Relaxed structures: amorphous B77C16N7 at 2.463 g/cm³

A learned potential made each cell by melting and quenching, and DFT then relaxed it at 0 K.

A cell of the glass, at a fixed density (B77C16N7), relaxed in r2SCAN+rVV10:
100
Lattice="9.1132 0 0 0 9.1132 0 0 0 9.1132" pbc="T T T"
B 2.672 5.543 0.063
B 1.411 2.841 0.223
C 0.233 1.766 0.274
N 2.982 2.168 0.311
B 2.994 0.611 0.412
B 7.478 4.574 0.444
B 4.347 4.835 0.369
B 5.962 5.499 0.376
B 0.699 0.261 0.579
N 7.06 3.054 0.774
B 4.137 3.141 1.018
N 4.025 0.059 1.121
B 1.692 4.447 1.132
B 5.312 0.835 1.181
B 8.724 5.777 1.229
B 8.799 7.825 1.157
B 7.117 8.254 1.241
B 8.366 2.434 1.28
B 6.087 6.851 1.419
B 2.42 2.886 1.616
B 3.303 4.544 1.74
B 7.015 5.413 1.871
B 3.758 8.022 1.912
N 6.452 0.255 1.97
N 4.91 2.302 2.047
B 6.108 3.169 2.031
C 0.752 5.248 2.183
B 7.673 6.969 2.242
C 5.023 7.35 2.384
B 0.805 8.3 2.476
C 2.408 7.778 2.718
C 8.742 2.772 2.771
B 1.289 6.618 2.838
C 2.338 1.931 2.853
C 6.468 4.322 2.933
B 5.72 8.633 3.036
B 1.97 0.293 3.271
B 3.833 2.187 3.297
B 0.252 4.214 3.291
B 3.636 5.032 3.381
B 4.638 6.41 3.497
B 1.082 2.649 3.575
B 7.569 3.489 3.727
B 8.97 7.464 3.715
B 0.276 0.055 3.887
B 8.656 1.58 3.851
B 5.351 4.867 3.918
B 3.008 6.638 4.017
B 7.403 6.831 4.43
C 5.373 8.947 4.554
C 6.994 2.186 4.681
B 5.471 1.449 4.775
C 4.124 2.322 4.833
B 1.222 3.939 4.78
B 5.802 6.308 4.759
B 4.389 7.538 4.828
B 4.162 3.993 4.875
B 8.644 4.628 4.869
B 1.736 0.407 4.973
B 2.655 5.101 4.966
B 8.891 6.416 5.127
B 0.962 2.207 5.289
B 6.214 7.988 5.543
B 0.276 8.158 5.508
B 7.998 1.4 5.556
B 2.797 1.71 5.596
B 5.437 4.914 5.733
B 3.136 6.65 5.847
B 7.545 3.22 5.919
B 0.869 5.317 5.937
B 7.892 7.374 6.138
B 0.19 3.709 6.297
B 3.817 5.074 6.337
B 4.886 6.569 6.272
C 1.506 8.656 6.295
B 8.024 9.041 6.284
C 8.897 2.25 6.536
B 6.542 4.248 6.79
B 2.11 7.351 6.977
N 2.692 1.63 7.076
B 5.741 7.707 7.289
C 0.662 4.735 7.382
B 1.977 0.417 7.452
C 7.853 0.268 7.781
B 7.834 6.75 7.757
B 8.735 1.504 7.944
B 3.482 4.448 7.864
B 6.31 0.164 8.017
B 2.835 2.743 8.009
B 7.007 5.229 8.058
B 1.779 4.221 8.331
B 4.863 3.626 8.437
B 8.676 5.344 8.382
C 1.839 7.176 8.565
N 5.693 1.168 8.829
B 6.076 2.539 8.794
B 6.405 7.138 8.773
B 8 8.165 8.791
B 0.231 6.879 8.883
C 1.892 8.814 8.903

A cell of the glass, at a fixed density (B77C16N7), relaxed in r2SCAN+rVV10:
100
Lattice="9.1132 0 0 0 9.1132 0 0 0 9.1132" pbc="T T T"
B 6.369 1.872 0
B 2.519 5.628 0.046
B 7.726 8.045 0.083
B 7.63 4.312 0.39
B 0.788 0.673 0.487
B 5.178 7.41 0.641
C 6.343 8.385 0.571
B 1.2 3.472 0.657
B 0.097 4.796 0.948
B 5.251 5.588 0.981
C 8.819 8.751 1.048
B 8.691 3.069 1.094
B 3.587 1.921 1.153
B 3.638 8.01 1.199
B 6.218 0.672 1.341
B 5.364 2.188 1.434
C 6.621 4.968 1.431
B 3.554 5.145 1.49
B 2.615 6.633 1.518
B 1.998 1.196 1.611
B 8.032 0.913 1.774
B 2.239 2.965 1.818
B 7.215 8.532 1.823
B 4.324 6.665 2.032
B 3.327 0.29 2.086
C 0.027 5.689 2.213
B 9.034 7.627 2.194
B 4.875 1.017 2.405
C 8.516 2.184 2.472
B 7.48 5.956 2.512
C 3.327 3.973 2.602
B 1.336 6.694 2.568
B 6.467 4.125 2.805
N 7.578 7.543 2.816
B 1.049 2.044 2.872
B 1.98 0.405 3.215
B 5.688 2.533 3.178
C 7.399 2.734 3.448
B 1.863 3.661 3.412
B 4.582 3.872 3.547
B 0.83 5.221 3.474
N 4.74 6.771 3.453
B 1.026 8.139 3.557
B 3.841 0.343 3.725
N 6.856 5.277 3.715
B 5.338 5.498 4.02
B 4.57 7.996 4.107
B 7.869 8.08 4.194
B 1.549 6.581 4.283
B 6.57 1.728 4.546
B 1.503 2.188 4.517
B 4.855 2.517 4.785
B 7.815 3.117 4.927
B 7.656 5.028 4.934
C 7.215 0.315 4.991
B 0.29 7.61 5.01
C 3.756 1.296 5.085
B 1.226 3.747 5.067
B 0.202 5.725 5.072
B 7.989 6.735 5.407
B 8.584 0.777 5.609
N 5.242 5.561 5.586
N 4.979 8.067 5.618
B 0.138 2.319 5.662
B 2.17 5.976 5.715
B 2.667 2.162 5.871
B 4.425 6.725 5.937
B 6.499 8.346 5.901
B 6.012 2.627 6.138
B 5.001 4.041 6.062
C 1.117 4.895 6.062
C 0.385 8.737 6.141
B 4.237 0.207 6.179
B 7.033 4.017 6.227
B 6.631 5.748 6.175
N 3.174 6.507 6.543
B 7.337 7.225 6.871
N 1.09 8.649 7.171
C 2.714 2.71 7.301
B 9.005 2.765 7.37
B 0.486 4.501 7.388
B 4.11 3.55 7.521
B 5.428 1.711 7.64
C 4.212 0.363 7.68
B 7.866 4.106 7.716
B 6.514 6.198 7.871
B 3.513 6.416 7.959
B 1.438 3.203 8.077
B 3.573 1.724 8.183
C 7.932 6.837 8.3
B 1.472 8.422 8.408
B 8.657 5.458 8.533
C 5.113 6.224 8.555
B 4.02 8.203 8.632
B 7.779 2.7 8.756
C 1.218 4.806 8.834
B 4.127 4.882 8.845
B 0.331 2.13 8.917
B 4.749 2.673 9.038
B 2.557 7.408 9.082

A cell of the glass, at a fixed density (B77C16N7), relaxed in r2SCAN+rVV10:
100
Lattice="9.1132 0 0 0 9.1132 0 0 0 9.1132" pbc="T T T"
B 6.161 2.827 0.127
B 8.087 3.867 0.094
C 4.663 0.303 0.2
B 8.131 0.959 0.313
C 2.246 7.839 0.25
N 6.275 7.439 0.379
C 1.337 2.101 0.453
B 4.683 1.877 0.554
B 2.697 4.747 0.632
B 0.921 5.097 0.594
B 3.386 8.704 0.769
B 6.386 4.643 0.937
B 5.924 8.812 0.928
B 2.026 6.405 1.017
C 0.495 1.017 1.072
B 1.531 3.48 1.246
B 1.602 9.001 1.187
B 6.352 6.445 1.443
B 5.888 1.959 1.712
C 6.812 0.649 1.799
B 7.711 4.396 1.912
B 5.188 5.343 2.014
B 0.585 6.17 2.041
B 0.235 4.388 2.096
B 3.54 5.217 2.082
B 3.021 3.575 2.17
B 4.342 2.362 2.418
B 0.778 0.658 2.605
B 8.538 7.361 2.602
B 2.699 8.956 2.619
C 6.352 4.38 2.657
N 7.057 7.116 2.686
B 2.239 6.219 2.79
B 6.279 8.498 2.877
B 1.45 3.528 3.017
B 7.537 0.533 3.239
B 5.982 2.955 3.165
C 2.986 7.47 3.198
N 8.838 8.762 3.177
B 3.949 0.91 3.423
B 6.101 6.012 3.355
B 0.969 5.186 3.516
B 2.661 4.693 3.604
C 4.995 8.768 3.806
B 0.971 2.215 3.891
B 1.943 0.756 3.978
B 4.782 2.357 4.158
B 4.219 7.485 4.297
B 2.092 8.008 4.41
B 6.484 0.055 4.512
B 0.516 8.567 4.488
B 6.55 1.876 4.551
N 0.248 5.639 4.739
C 5.366 6.351 4.699
B 4.973 0.824 4.893
B 3.172 4.529 5.274
B 0.648 6.966 5.266
B 1.882 1.661 5.443
B 0.199 2.345 5.398
B 4.443 3.412 5.439
N 3.095 7.952 5.484
B 8.473 4.914 5.642
B 6.616 6.821 5.588
B 4.697 5.298 5.698
C 7.107 8.33 5.757
B 8.728 8.376 5.887
B 2.809 2.955 5.99
B 0.419 0.814 6.081
C 6.745 2.087 6.195
N 8.845 3.521 6.282
C 7.354 5.654 6.346
C 4.47 0.723 6.498
B 6.156 0.688 6.498
B 2.297 7.007 6.499
B 3.126 8.937 6.556
B 4.183 2.273 6.774
B 5.671 3.167 6.774
B 6.093 4.884 6.82
B 3.259 5.666 6.761
B 2.267 4.321 6.893
B 0.558 7.204 6.949
B 7.859 2.627 7.068
B 1.662 0.7 7.343
B 0.664 4.252 7.288
B 6.761 8.504 7.377
B 4.817 5.848 7.497
B 0.212 8.85 7.456
B 2.9 2.913 7.745
B 8.441 6.127 7.657
B 5.093 9.072 7.788
B 1.824 8.091 7.853
B 5.683 7.288 8.086
C 1.909 1.897 8.332
B 4.536 2.953 8.339
B 5.469 4.353 8.338
B 3.547 4.582 8.29
N 8.064 8.864 8.382
C 9.051 4.84 8.503
B 7.57 7.422 8.542
C 7.655 2.435 8.703

A cell of the glass, at a fixed density (B77C16N7), relaxed in r2SCAN+rVV10:
100
Lattice="9.1132 0 0 0 9.1132 0 0 0 9.1132" pbc="T T T"
B 1.339 0.425 0.002
B 1.525 5.211 0.308
B 2.202 2.024 0.443
B 7.393 4.325 0.43
B 4.782 5.645 0.515
B 8.161 6.081 0.568
B 0.507 1.703 0.773
B 4.375 2.82 0.844
B 2.795 9.085 0.771
C 7.198 7.243 1.084
B 7.477 8.8 1.21
B 5.433 4.048 1.381
B 4.847 8.638 1.368
N 3.166 2.378 1.516
B 5.539 7.065 1.463
B 0.104 0.083 1.571
C 6.226 0.546 1.61
B 2.193 5.734 1.735
B 0.144 3.068 1.791
B 8.304 4.829 1.814
B 0.915 4.526 1.972
N 3.315 8.755 2.106
B 7.031 3.686 2.276
B 4.742 5.807 2.325
B 2.367 7.549 2.315
C 0.88 7.938 2.29
B 7.88 6.536 2.423
B 0.385 1.541 2.459
B 6.574 1.685 2.665
B 8.065 0.594 2.841
C 3.213 6.142 2.799
B 3.068 2.131 3.007
B 8.143 2.402 3.078
B 6.194 6.31 3.243
B 5.662 4.59 3.308
B 7.435 5.05 3.323
C 8.952 7.399 3.256
B 3.047 0.389 3.402
B 1.569 1.451 3.606
B 1.112 4.483 3.622
N 5.834 1.719 3.869
B 4.378 1.471 3.984
C 8.403 8.779 4.077
B 2.1 3.032 4.271
B 3.055 6.267 4.326
B 3.758 2.983 4.528
B 0.452 6.699 4.515
B 8.632 4.921 4.579
C 6.27 7.129 4.598
B 0.604 0.424 4.741
B 8.523 2.898 4.736
C 4.817 4.143 4.661
B 3.887 9.083 4.827
C 1.867 7.026 5.033
B 7.156 8.444 5.018
B 2.196 8.578 5.042
B 5.287 8.23 5.133
B 1.016 2.026 5.229
B 6.274 2.238 5.184
B 0.9 3.878 5.223
B 4.107 5.548 5.48
N 8.586 6.055 5.647
B 4.042 1.533 5.667
N 7.455 2.919 5.678
B 5.53 6.543 5.918
B 7.31 6.79 5.854
B 5.212 4.556 6.112
B 6.084 0.224 6.206
B 1.352 0.497 6.327
C 5.477 1.641 6.338
B 3.096 0.32 6.4
B 2.5 1.961 6.43
B 1.856 6.521 6.507
B 1.466 4.735 6.636
B 7.252 8.356 6.942
B 7.316 3.537 6.997
B 3.091 5.382 6.985
B 0.316 5.988 6.974
B 5.365 8.009 7
C 5.891 4.044 7.399
B 6.493 6.858 7.38
B 5.334 2.617 7.473
B 3.866 8.201 7.727
C 0.688 8.942 7.74
C 2.801 6.95 7.786
C 8.307 9.025 7.834
B 1.117 7.315 7.879
B 2.773 2.565 8.013
B 2.278 4.235 8.128
B 0.485 4.603 8.073
C 8.32 3.659 8.202
B 3.726 0.983 8.268
N 4.419 2.281 8.541
C 0.298 6.177 8.715
B 5.929 4.759 8.792
B 3.194 5.728 8.845
B 8.365 2.372 8.941
B 7.897 0.791 9.04
B 6.391 6.462 9.002
N 4.012 8.912 9.109

A cell of the glass, at a fixed density (B77C16N7), relaxed in r2SCAN+rVV10:
100
Lattice="9.1132 0 0 0 9.1132 0 0 0 9.1132" pbc="T T T"
B 0.721 6.895 0.102
B 4.18 3.036 0.192
B 8.999 5.293 0.308
C 5.283 5.411 0.336
B 5.877 0.802 0.436
B 2.043 1.362 0.366
C 8.674 0.926 0.474
B 2.809 4.219 0.543
B 5.781 3.796 0.556
B 4.716 8.402 0.638
B 5.84 6.926 0.691
B 1.103 4.035 0.807
B 2.289 7.246 0.843
B 0.534 2.203 0.859
B 7.345 0.233 1.143
B 0.888 0.298 1.052
B 3.534 1.775 1.35
C 4.678 0.687 1.515
B 8.624 6.571 1.459
B 7.257 7.548 1.463
C 6.827 3.777 1.692
B 0.923 7.796 1.724
B 3.851 3.527 1.818
B 8.09 4.732 1.79
B 5.334 4.636 1.992
B 1.722 1.527 2.067
B 6.149 1.054 2.19
B 2.321 4.293 2.255
B 0.987 3.131 2.401
B 5.822 7.162 2.374
B 4.79 8.619 2.546
B 2.522 7.189 2.593
B 6.82 2.56 2.695
B 0.924 0.161 2.805
B 6.751 8.595 2.833
B 2.668 2.638 2.931
C 2.648 5.626 3.081
C 5.411 5.771 3.117
N 3.534 8.154 3.255
B 8.226 5.209 3.427
B 0.764 7.637 3.366
B 8.886 3.617 3.543
B 4.055 5.311 3.701
C 7.605 2.7 4.094
B 6.612 5.715 4.094
B 0.03 6.395 4.077
B 1.746 6.33 4.153
N 3.051 2.258 4.291
B 7.574 8.902 4.316
B 0.295 0.169 4.419
B 7.315 4.14 4.535
B 0.542 4.914 4.571
B 3.326 8.236 4.615
N 4.073 4.435 4.898
B 8.764 7.739 4.946
B 7.903 1.425 5.007
B 3.99 3.058 5.015
B 2.682 1.152 5.111
N 6.409 6.617 5.307
N 2.347 7.277 5.309
N 3.867 0.239 5.426
C 6.727 0.39 5.59
C 1.306 0.683 5.66
B 5.253 0.967 5.709
B 7.209 7.856 5.727
B 6.947 5.199 5.914
N 4.886 2.404 6.013
B 1.096 8.016 6.019
B 5.19 6.524 6.138
B 4.197 5.088 6.227
B 0.398 4.415 6.277
B 3.36 6.653 6.302
B 0.306 1.598 6.577
B 8.583 7.073 6.583
B 7.645 1.168 6.793
B 5.888 3.241 6.78
C 8.376 5.456 6.775
B 4.33 9.062 6.82
C 5.725 4.817 6.902
C 4.596 7.583 6.992
C 0.561 3.092 7.205
B 1.288 0.109 7.255
B 4.562 1.594 7.414
C 7.054 2.497 7.482
B 2.867 5.574 7.486
B 7.617 8.32 7.571
B 8.196 3.453 7.809
B 0.299 7.894 7.812
B 8.78 0.457 7.991
B 3.65 7.01 8
C 7.955 4.973 8.224
B 6.383 5.151 8.282
B 2.5 0.109 8.421
B 3.209 1.938 8.521
B 5.809 2.114 8.488
B 1.463 2.895 8.575
B 3.85 5.288 8.766
B 1.818 5.533 8.886
B 6.559 8.241 9.004
C 3.315 8.025 9.112

A cell of the glass, at a fixed density (B77C16N7), relaxed in r2SCAN+rVV10:
100
Lattice="9.1132 0 0 0 9.1132 0 0 0 9.1132" pbc="T T T"
B 5.926 5.233 0.034
B 6.002 8.851 0.034
B 6.995 3.437 0.139
N 5.728 1.101 0.248
B 0.614 2.672 0.455
B 2.831 4.953 0.534
B 2.422 0.485 0.555
B 3.445 1.905 0.608
B 0.751 0.925 0.695
B 6.907 1.76 0.735
C 7.289 8.214 0.769
B 8.167 0.552 0.963
B 2.431 3.339 0.953
B 4.219 6.024 0.993
B 3.768 7.629 1.071
B 8.041 4.223 1.235
B 1.061 5.716 1.528
C 5.797 5.87 1.518
B 6.686 3.108 1.789
B 6.625 7.178 1.822
B 0.815 3.4 1.97
B 3.365 0.856 2.098
B 0.151 1.666 2.127
B 3.853 2.621 2.182
C 9.071 4.767 2.218
B 2.658 5.937 2.211
C 4.153 8.564 2.32
B 7.51 1.695 2.378
C 5.287 3.417 2.489
B 1.583 0.662 2.736
B 5.362 4.958 2.73
B 2.402 3.441 2.807
B 3.073 7.474 2.905
B 5.465 8.77 3.216
N 6.732 7.559 3.262
B 1.131 2.329 3.394
B 2.864 1.897 3.467
C 2.431 4.821 3.531
B 6.494 1.094 3.636
B 6.49 2.927 3.592
B 1.351 8.265 3.723
B 8.751 4.674 3.821
B 3.47 5.92 3.864
B 7.976 8.116 3.945
N 0.13 7.442 4.094
C 5.038 5.637 4.171
B 5.73 7.023 4.24
C 7.54 3.958 4.486
B 2.677 7.44 4.517
C 7.652 0.355 4.633
B 1.251 4.72 4.576
B 0.379 3.166 4.667
C 3.7 1.96 4.824
B 5.331 2.011 4.779
B 0.157 6.061 4.835
N 5.232 8.24 4.923
B 6.062 0.373 5.135
B 2.259 8.653 5.53
B 8.646 1.085 5.56
B 5.277 4.855 5.592
B 3.923 8.08 5.593
B 2.967 1.057 5.883
C 6.994 4.296 5.895
B 1.461 3.654 6.129
B 1.358 5.498 6.142
B 1.185 0.657 6.226
B 0.358 2.313 6.199
B 3.199 2.78 6.174
B 5.892 3.201 6.165
B 2.287 6.885 6.245
B 7.343 0.311 6.382
B 6.014 1.544 6.397
C 8.94 5.999 6.454
B 6.257 5.803 6.716
N 3.734 7.024 6.736
B 8.916 7.515 6.775
B 4.338 3.913 6.871
N 7.612 8.101 6.936
C 1.181 8.235 6.876
B 7.949 1.729 6.984
B 4.461 5.697 6.96
B 1.896 2.057 7.106
B 7.854 5.01 7.083
B 4.776 2.24 7.312
B 6.456 7.327 7.382
B 0.513 4.957 7.593
B 4.033 7.924 7.945
N 5.413 8.086 8.081
C 7.003 5.915 8.187
B 1.619 7.791 8.346
B 4.282 4.91 8.477
B 8.141 2.1 8.601
B 5.285 3.531 8.664
B 8.608 3.809 8.694
B 1.94 1.948 8.826
C 4.751 2.037 8.863
B 1.531 5.654 8.884
B 7.887 7.104 8.94
C 2.932 8.266 8.988
B 0.401 6.724 9.053
